Relaxed structures: Fd-3m LaRh2(100) on P63/mcm Hf5Al3N(10-10)

3 cells of LaRh2(100) on 2 of Hf5Al3N(10-10), with [011] along [0001]; the film is strained by +4.4% and −0.7% in the plane and −2.2% along its normal. The learned potential PET-MAD placed the film on the substrate, for up to three pairs of terminations. DFT then relaxed up to 6 Å on each side of the interface, with the rest of the substrate held and the rest of the film rigid, and the same atoms of each slab alone.

The interface (24 Al, 40 Hf, 21 La, 8 N and 42 Rh atoms), relaxed in r2SCAN+rVV10:
135
Lattice="5.6287 0 0 0 16.0622 0 0 0 40.32" pbc="T T F"
Al 1.414 2.462 6.997
Al 4.224 5.57 6.999
Al 1.414 10.493 6.997
Al 4.224 13.601 6.999
Hf 0.001 0 7.577
Hf 2.816 0 7.577
Hf 0.001 8.031 7.577
Hf 2.816 8.031 7.577
Hf 4.223 3.095 8.383
Hf 1.41 4.934 8.384
Hf 4.223 11.126 8.383
Hf 1.41 12.965 8.384
Al 4.221 0.77 9.908
Hf 1.41 2.196 9.89
N 0.001 4.013 9.924
N 2.816 4.015 9.921
Hf 4.225 5.831 9.891
Al 1.408 7.258 9.908
Al 4.221 8.801 9.908
Hf 1.41 10.227 9.89
N 0.001 12.044 9.924
N 2.816 12.046 9.921
Hf 4.225 13.863 9.891
Al 1.408 15.289 9.908
Hf 4.224 3.109 11.496
Hf 1.409 4.923 11.495
Hf 4.224 11.14 11.496
Hf 1.409 12.954 11.495
Hf 0 0 12.226
Hf 2.814 0 12.226
Hf 0 8.031 12.226
Hf 2.814 8.031 12.226
Al 1.407 2.395 12.715
Al 4.221 5.636 12.715
Al 1.407 10.426 12.715
Al 4.221 13.668 12.715
Al 4.221 1.621 14.056
Al 1.407 6.41 14.056
Al 4.221 9.652 14.056
Al 1.407 14.441 14.056
Hf 0 4.016 14.545
Hf 2.814 4.016 14.545
Hf 0 12.047 14.545
Hf 2.814 12.047 14.545
Hf 1.415 0.912 15.335
Hf 4.19 7.13 15.314
Hf 1.389 8.941 15.298
Hf 4.24 15.175 15.29
Hf 4.218 1.795 16.797
Hf 1.353 6.249 16.811
Al 1.453 11.267 16.822
Al 4.269 12.856 16.783
N 0.015 0.003 16.927
Al 1.587 3.289 16.906
Al 4.004 4.766 16.87
N 5.569 8.041 16.908
N 2.766 8.055 16.893
Hf 4.177 9.848 16.89
Hf 1.464 14.264 16.924
N 2.81 16.057 16.9
Hf 1.256 0.945 18.536
Hf 4.215 7.104 18.484
Hf 1.316 8.956 18.475
Hf 4.221 15.156 18.48
Hf 5.562 4.033 18.968
Hf 2.959 12.159 19.034
Hf 0.098 12.05 19.078
Al 4.091 1.682 19.531
Al 1.303 6.427 19.55
Al 3.93 9.593 19.829
Al 1.494 14.444 20.05
Hf 2.72 4.059 20.502
Rh 4.688 13.595 20.782
Rh 5.418 0.029 20.855
Rh 5.615 8.156 20.883
Rh 0.002 2.748 21.098
Rh 5.298 5.425 21.067
Rh 5.402 10.837 21.271
La 2.487 0.992 22.031
La 2.825 7.111 22.015
La 2.426 11.92 22.11
Rh 1.134 14.638 22.777
Rh 3.987 4.011 22.904
Rh 1.339 4.137 22.851
Rh 1.15 9.349 22.996
Rh 4.029 9.361 22.97
Rh 3.998 14.77 23.009
La 5.31 1.385 23.855
La 5.549 6.701 23.896
La 5.284 12.164 23.927
Rh 2.541 2.705 24.767
Rh 2.644 5.365 24.8
Rh 2.555 10.721 24.821
Rh 2.505 13.41 24.792
Rh 2.475 16.06 24.806
Rh 2.613 8.061 24.855
La 5.386 4.028 25.802
La 5.383 9.401 25.777
La 5.362 14.794 25.783
Rh 1.146 1.364 26.659
Rh 3.96 1.363 26.662
Rh 1.146 6.718 26.659
Rh 3.96 6.717 26.662
Rh 1.146 12.072 26.659
Rh 3.96 12.071 26.662
La 2.551 4.037 27.564
La 2.551 9.392 27.564
La 2.551 14.746 27.564
Rh 5.376 0.017 28.536
Rh 5.382 2.696 28.547
Rh 5.376 5.371 28.536
Rh 5.382 8.05 28.547
Rh 5.376 10.725 28.536
Rh 5.382 13.404 28.547
La 2.61 1.358 29.43
La 2.61 6.712 29.43
La 2.61 12.066 29.43
Rh 3.873 4.027 30.338
Rh 3.873 9.381 30.338
Rh 3.873 14.735 30.338
Rh 1.044 4.038 30.489
Rh 1.044 9.392 30.489
Rh 1.044 14.746 30.489
La 5.475 1.339 31.274
La 5.475 6.693 31.274
La 5.475 12.047 31.274
Rh 2.545 2.632 32.228
Rh 2.545 7.987 32.228
Rh 2.545 13.341 32.228
Rh 2.578 0.066 32.254
Rh 2.578 5.42 32.254
Rh 2.578 10.774 32.254
La 4.369 4.016 33.302
La 4.369 9.37 33.302
La 4.369 14.724 33.302

The strained slab of Fd-3m LaRh2(100) alone (21 La and 42 Rh atoms), relaxed in r2SCAN+rVV10:
63
Lattice="5.6287 0 0 0 16.0622 0 0 0 25.6" pbc="T T F"
Rh 5.37 0.074 6.794
Rh 5.37 2.687 6.801
Rh 5.37 5.426 6.798
Rh 5.37 8.04 6.797
Rh 5.37 10.781 6.796
Rh 5.37 13.395 6.797
La 2.554 1.369 7.195
La 2.552 6.746 7.195
La 2.553 12.092 7.196
Rh 1.219 4.059 8.461
Rh 3.893 4.058 8.456
Rh 1.215 9.413 8.463
Rh 3.897 9.413 8.459
Rh 1.215 14.766 8.464
Rh 3.898 14.766 8.46
La 5.371 1.382 9.326
La 5.37 6.733 9.325
La 5.37 12.088 9.327
Rh 2.559 0.092 10.247
Rh 2.559 2.668 10.243
Rh 2.559 5.445 10.247
Rh 2.558 8.021 10.243
Rh 2.559 10.8 10.247
Rh 2.558 13.376 10.243
La 5.368 4.057 11.231
La 5.368 9.41 11.23
La 5.368 14.766 11.23
Rh 1.147 1.383 12.166
Rh 3.962 1.383 12.169
Rh 1.147 6.737 12.166
Rh 3.962 6.737 12.169
Rh 1.147 12.091 12.166
Rh 3.962 12.091 12.169
La 2.553 4.057 13.072
La 2.553 9.411 13.072
La 2.553 14.765 13.072
Rh 5.378 0.036 14.043
Rh 5.378 5.39 14.043
Rh 5.378 10.744 14.043
Rh 5.384 2.715 14.054
Rh 5.384 8.069 14.054
Rh 5.384 13.424 14.054
La 2.612 1.378 14.937
La 2.612 6.732 14.937
La 2.612 12.086 14.937
Rh 3.875 4.047 15.845
Rh 3.875 9.401 15.845
Rh 3.875 14.755 15.845
Rh 1.046 4.058 15.997
Rh 1.046 9.412 15.997
Rh 1.046 14.766 15.997
La 5.477 1.359 16.781
La 5.477 6.713 16.781
La 5.477 12.067 16.781
Rh 2.546 2.652 17.735
Rh 2.546 8.006 17.735
Rh 2.546 13.36 17.735
Rh 2.579 0.085 17.761
Rh 2.579 5.439 17.761
Rh 2.579 10.793 17.761
La 4.371 4.035 18.809
La 4.371 9.389 18.809
La 4.371 14.743 18.809

The interface (24 Al, 40 Hf, 21 La, 8 N and 42 Rh atoms), relaxed in r2SCAN+rVV10:
135
Lattice="5.6287 0 0 0 16.0622 0 0 0 40.32" pbc="T T F"
Al 1.414 2.462 6.983
Al 4.224 5.57 6.985
Al 1.414 10.493 6.983
Al 4.224 13.601 6.985
Hf 0.001 0 7.563
Hf 2.816 0 7.562
Hf 0.001 8.031 7.563
Hf 2.816 8.031 7.562
Hf 4.223 3.095 8.369
Hf 1.41 4.934 8.37
Hf 4.223 11.126 8.369
Hf 1.41 12.965 8.37
Al 4.221 0.77 9.894
Hf 1.41 2.196 9.876
N 0.001 4.013 9.91
N 2.816 4.015 9.907
Hf 4.225 5.831 9.877
Al 1.408 7.258 9.894
Al 4.221 8.801 9.894
Hf 1.41 10.227 9.876
N 0.001 12.044 9.91
N 2.816 12.046 9.907
Hf 4.225 13.863 9.877
Al 1.408 15.289 9.894
Hf 4.224 3.109 11.482
Hf 1.409 4.923 11.481
Hf 4.224 11.14 11.482
Hf 1.409 12.954 11.481
Hf 0 0 12.212
Hf 2.814 0 12.212
Hf 0 8.031 12.212
Hf 2.814 8.031 12.212
Al 1.407 2.395 12.701
Al 4.221 5.636 12.701
Al 1.407 10.426 12.701
Al 4.221 13.668 12.701
Al 4.221 1.621 14.042
Al 1.407 6.41 14.042
Al 4.221 9.652 14.042
Al 1.407 14.441 14.042
Hf 0 4.016 14.531
Hf 2.814 4.016 14.531
Hf 0 12.047 14.531
Hf 2.814 12.047 14.531
Hf 4.271 7.114 15.246
Hf 1.421 8.975 15.238
Hf 4.17 15.144 15.25
Hf 1.345 0.924 15.252
N 5.54 0.022 16.837
Hf 4.141 1.859 16.799
Hf 1.497 6.194 16.811
N 0.096 8.036 16.829
N 2.899 8.06 16.756
N 2.717 0.035 16.889
Al 1.199 3.332 16.9
Al 4.37 4.759 16.92
Hf 4.291 9.881 16.852
Al 1.341 11.346 16.942
Al 4.27 12.797 16.918
Hf 1.365 14.252 16.869
Hf 1.317 0.97 18.342
Hf 4.357 7.184 18.321
Hf 1.583 8.825 18.309
Hf 4.19 15.234 18.288
Hf 2.921 3.561 18.997
Hf 2.961 11.619 19.253
Hf 0.108 12.709 19.443
Al 2.109 6.221 19.597
Hf 0.124 4.184 19.812
Al 5.132 9.608 20.063
Al 4.406 1.469 20.449
Rh 0.066 7.104 20.414
Al 0.384 15.354 20.472
Rh 1.691 1.599 20.744
Rh 1.281 11.25 21.155
Rh 4.278 11.434 21.463
La 2.511 8.863 21.631
La 3.14 14.453 21.576
La 2.892 4.264 21.977
Rh 5.582 3.042 22.267
Rh 0.15 13.622 22.298
Rh 5.379 8.465 22.529
Rh 5.554 0.298 22.606
Rh 5.59 5.75 22.661
La 2.726 1.303 23.542
La 2.579 12.053 23.694
La 2.723 6.797 23.887
Rh 1.325 4.126 24.384
Rh 4.204 4.139 24.438
Rh 4.05 9.588 24.416
Rh 4.177 14.828 24.386
Rh 1.323 14.872 24.404
Rh 1.185 9.525 24.47
La 5.543 1.521 25.376
La 5.527 6.885 25.439
La 5.437 12.215 25.364
Rh 2.703 0.159 26.306
Rh 2.704 2.84 26.296
Rh 2.703 5.513 26.306
Rh 2.704 8.194 26.296
Rh 2.703 10.867 26.306
Rh 2.704 13.548 26.296
La 5.516 4.176 27.261
La 5.516 9.53 27.261
La 5.516 14.884 27.261
Rh 1.296 1.502 28.164
Rh 4.111 1.502 28.166
Rh 1.296 6.856 28.164
Rh 4.111 6.856 28.166
Rh 1.296 12.21 28.164
Rh 4.111 12.21 28.166
La 2.698 4.285 29.081
La 2.698 9.639 29.081
La 2.698 14.993 29.081
Rh 5.516 0.146 30.043
Rh 5.516 5.5 30.043
Rh 5.516 10.854 30.043
Rh 5.52 2.786 30.084
Rh 5.52 8.14 30.084
Rh 5.52 13.494 30.084
La 2.698 1.686 31.003
La 2.698 7.04 31.003
La 2.698 12.394 31.003
Rh 1.307 4.206 31.832
Rh 4.101 4.199 31.829
Rh 1.307 9.56 31.832
Rh 4.101 9.554 31.829
Rh 1.307 14.914 31.832
Rh 4.101 14.908 31.829
La 5.509 1.337 32.996
La 5.509 6.691 32.996
La 5.509 12.045 32.996
Rh 2.72 0.472 33.349
Rh 2.72 5.826 33.349
Rh 2.72 11.18 33.349

The strained slab of Fd-3m LaRh2(100) alone (21 La and 42 Rh atoms), relaxed in r2SCAN+rVV10:
63
Lattice="5.6287 0 0 0 16.0622 0 0 0 25.6" pbc="T T F"
Rh 1.521 1.533 6.684
Rh 1.517 6.891 6.681
Rh 1.516 12.243 6.68
La 2.348 4.628 6.905
La 2.349 9.984 6.902
La 2.366 15.338 6.91
Rh 5.549 3.145 8.188
Rh 5.548 8.5 8.188
Rh 5.548 13.854 8.188
Rh 5.363 0.499 8.264
Rh 5.363 5.853 8.264
Rh 5.362 11.208 8.265
La 2.807 1.867 9.133
La 2.808 7.22 9.13
La 2.806 12.572 9.132
Rh 1.234 4.515 9.998
Rh 3.969 4.479 9.97
Rh 3.967 9.832 9.97
Rh 1.234 9.868 9.998
Rh 1.234 15.222 9.998
Rh 3.968 15.186 9.971
La 5.521 1.818 10.918
La 5.522 7.173 10.918
La 5.521 12.527 10.918
Rh 2.618 0.468 11.888
Rh 2.619 3.148 11.877
Rh 2.618 5.822 11.888
Rh 2.619 8.502 11.877
Rh 2.618 11.176 11.888
Rh 2.619 13.856 11.877
La 5.431 4.485 12.842
La 5.431 9.839 12.842
La 5.431 15.193 12.842
Rh 1.211 1.811 13.745
Rh 4.026 1.81 13.748
Rh 1.211 7.165 13.745
Rh 4.026 7.165 13.748
Rh 1.211 12.519 13.745
Rh 4.026 12.518 13.748
La 2.613 4.594 14.662
La 2.613 9.948 14.662
La 2.613 15.302 14.662
Rh 5.431 0.455 15.625
Rh 5.431 5.809 15.625
Rh 5.431 11.163 15.625
Rh 5.435 3.095 15.665
Rh 5.435 8.449 15.665
Rh 5.435 13.803 15.665
La 2.613 1.994 16.584
La 2.613 7.348 16.584
La 2.613 12.703 16.584
Rh 1.222 4.515 17.414
Rh 4.016 4.508 17.41
Rh 1.222 9.869 17.414
Rh 4.016 9.862 17.41
Rh 1.222 15.223 17.414
Rh 4.016 15.216 17.41
La 5.424 1.646 18.578
La 5.424 7 18.578
La 5.424 12.354 18.578
Rh 2.635 0.781 18.93
Rh 2.635 6.135 18.93
Rh 2.635 11.489 18.93

The interface (24 Al, 40 Hf, 21 La, 8 N and 42 Rh atoms), relaxed in r2SCAN+rVV10:
135
Lattice="5.6287 0 0 0 16.0622 0 0 0 40.32" pbc="T T F"
Al 1.414 2.462 7.212
Al 4.224 5.57 7.214
Al 1.414 10.493 7.212
Al 4.224 13.601 7.214
Hf 0.001 0 7.792
Hf 2.816 0 7.792
Hf 0.001 8.031 7.792
Hf 2.816 8.031 7.792
Hf 4.223 3.095 8.598
Hf 1.41 4.934 8.599
Hf 4.223 11.126 8.598
Hf 1.41 12.965 8.599
Al 4.221 0.77 10.123
Hf 1.41 2.196 10.105
N 0.001 4.013 10.139
N 2.816 4.015 10.136
Hf 4.225 5.831 10.106
Al 1.408 7.258 10.123
Al 4.221 8.801 10.123
Hf 1.41 10.227 10.105
N 0.001 12.044 10.139
N 2.816 12.046 10.136
Hf 4.225 13.863 10.106
Al 1.408 15.289 10.123
Hf 4.224 3.109 11.711
Hf 1.409 4.923 11.71
Hf 4.224 11.14 11.711
Hf 1.409 12.954 11.71
Hf 0 0 12.441
Hf 2.814 0 12.441
Hf 0 8.031 12.441
Hf 2.814 8.031 12.441
Al 1.407 2.395 12.93
Al 4.221 5.636 12.93
Al 1.407 10.426 12.93
Al 4.221 13.668 12.93
Al 4.221 1.621 14.271
Al 1.407 6.41 14.271
Al 4.221 9.652 14.271
Al 1.407 14.441 14.271
Hf 0 4.016 14.76
Hf 2.814 4.016 14.76
Hf 0 12.047 14.76
Hf 2.814 12.047 14.76
Hf 4.21 15.15 15.447
Hf 1.381 0.921 15.482
Hf 4.221 7.111 15.516
Hf 1.398 8.944 15.539
N 2.765 0.013 16.999
Hf 4.174 1.825 17.085
Al 1.476 3.281 17.108
Al 4.11 4.755 17.131
Hf 1.405 6.23 17.091
N 0.016 8.046 17.129
N 2.819 8.068 17.092
Hf 4.203 9.86 17.11
Al 1.206 11.292 17.11
Al 4.408 12.791 17.054
Hf 1.419 14.226 17.077
N 5.604 16.049 17.069
Hf 4.139 15.113 18.476
Hf 1.319 0.884 18.567
Hf 4.248 7.162 18.579
Hf 1.455 8.976 18.73
Hf 2.86 11.983 19.074
Hf 5.583 3.931 19.383
Hf 2.751 3.89 19.716
Hf 0.069 12.287 19.817
Al 1.47 6.448 19.893
Al 4.037 1.376 20.01
Al 4.351 9.668 20.085
Al 1.846 14.548 20.158
Rh 5.213 15.324 20.699
Rh 0.362 8.154 21.259
Rh 4.46 3.185 21.674
Rh 1.058 4.851 21.682
La 4.169 6.39 21.788
La 1.106 1.435 21.863
La 3.063 12.19 21.99
Rh 0.078 10.776 22.077
Rh 0.481 13.452 22.296
La 2.621 9.155 23.099
La 3.572 15.206 23.232
La 2.71 4.008 23.555
Rh 1.494 6.824 23.989
Rh 4.348 1.44 24.164
Rh 1.57 11.925 24.229
Rh 4.484 12.075 24.213
Rh 4.347 6.727 24.317
Rh 1.488 1.322 24.361
La 5.58 9.374 25.083
La 0.515 14.668 25.148
La 5.584 4.058 25.193
Rh 2.829 8.074 26.043
Rh 3.03 13.4 26.015
Rh 3.068 0.016 26.092
Rh 2.836 5.408 26.086
Rh 2.974 10.705 26.064
Rh 2.911 2.678 26.154
La 0.121 1.344 27.041
La 0.121 6.698 27.041
La 0.121 12.052 27.041
Rh 1.53 4.024 27.944
Rh 4.345 4.023 27.947
Rh 1.53 9.378 27.944
Rh 4.345 9.377 27.947
Rh 1.53 14.732 27.944
Rh 4.345 14.731 27.947
La 2.933 1.344 28.902
La 2.933 6.698 28.902
La 2.933 12.052 28.902
Rh 0.123 2.707 29.831
Rh 0.121 5.33 29.838
Rh 0.123 8.061 29.831
Rh 0.121 10.684 29.838
Rh 0.123 13.415 29.831
Rh 0.121 16.038 29.838
La 2.933 4.02 30.794
La 2.933 9.374 30.794
La 2.933 14.728 30.794
Rh 1.429 1.344 31.699
Rh 4.443 1.346 31.696
Rh 1.429 6.698 31.699
Rh 4.443 6.7 31.696
Rh 1.429 12.052 31.699
Rh 4.443 12.054 31.696
La 0.115 4.029 32.904
La 0.115 9.383 32.904
La 0.115 14.738 32.904
Rh 2.937 2.704 33.328
Rh 2.937 5.321 33.32
Rh 2.937 8.058 33.328
Rh 2.937 10.675 33.32
Rh 2.937 13.412 33.328
Rh 2.937 16.029 33.32

The strained slab of Fd-3m LaRh2(100) alone (21 La and 42 Rh atoms), relaxed in r2SCAN+rVV10:
63
Lattice="5.6287 0 0 0 16.0622 0 0 0 25.6" pbc="T T F"
La 3.962 1.394 6.692
La 1.669 6.716 6.693
La 3.964 12.034 6.688
Rh 0.127 2.764 7.839
Rh 5.548 5.316 7.848
Rh 5.548 8.114 7.845
Rh 0.126 10.666 7.841
Rh 0.018 13.465 7.822
Rh 0.02 16.026 7.826
La 2.824 4.041 8.827
La 2.824 9.39 8.827
La 2.796 14.744 8.8
Rh 1.501 1.344 9.655
Rh 4.312 1.377 9.699
Rh 1.328 6.716 9.706
Rh 4.14 6.717 9.657
Rh 1.501 12.089 9.655
Rh 4.313 12.055 9.698
La 0.01 4.036 10.662
La 0.011 9.396 10.663
La 0.022 14.747 10.655
Rh 2.868 0.012 11.511
Rh 2.856 2.708 11.517
Rh 2.803 5.369 11.517
Rh 2.803 8.063 11.519
Rh 2.857 10.724 11.515
Rh 2.868 13.42 11.514
La 0.029 1.362 12.51
La 0.029 6.716 12.51
La 0.029 12.07 12.51
Rh 1.437 4.043 13.413
Rh 4.252 4.042 13.415
Rh 1.437 9.397 13.413
Rh 4.252 9.396 13.415
Rh 1.437 14.751 13.413
Rh 4.252 14.75 13.415
La 2.84 1.363 14.37
La 2.84 6.717 14.37
La 2.84 12.071 14.37
Rh 0.03 2.726 15.299
Rh 0.029 5.349 15.306
Rh 0.03 8.08 15.299
Rh 0.029 10.703 15.306
Rh 0.03 13.434 15.299
Rh 0.029 16.057 15.306
La 2.841 4.038 16.262
La 2.841 9.393 16.262
La 2.841 14.747 16.262
Rh 1.336 1.363 17.168
Rh 4.351 1.364 17.164
Rh 1.336 6.717 17.168
Rh 4.351 6.718 17.164
Rh 1.336 12.071 17.168
Rh 4.351 12.072 17.164
La 0.022 4.048 18.372
La 0.022 9.402 18.372
La 0.022 14.756 18.372
Rh 2.844 2.722 18.796
Rh 2.845 5.339 18.788
Rh 2.844 8.076 18.796
Rh 2.845 10.694 18.788
Rh 2.844 13.431 18.796
Rh 2.845 16.047 18.788
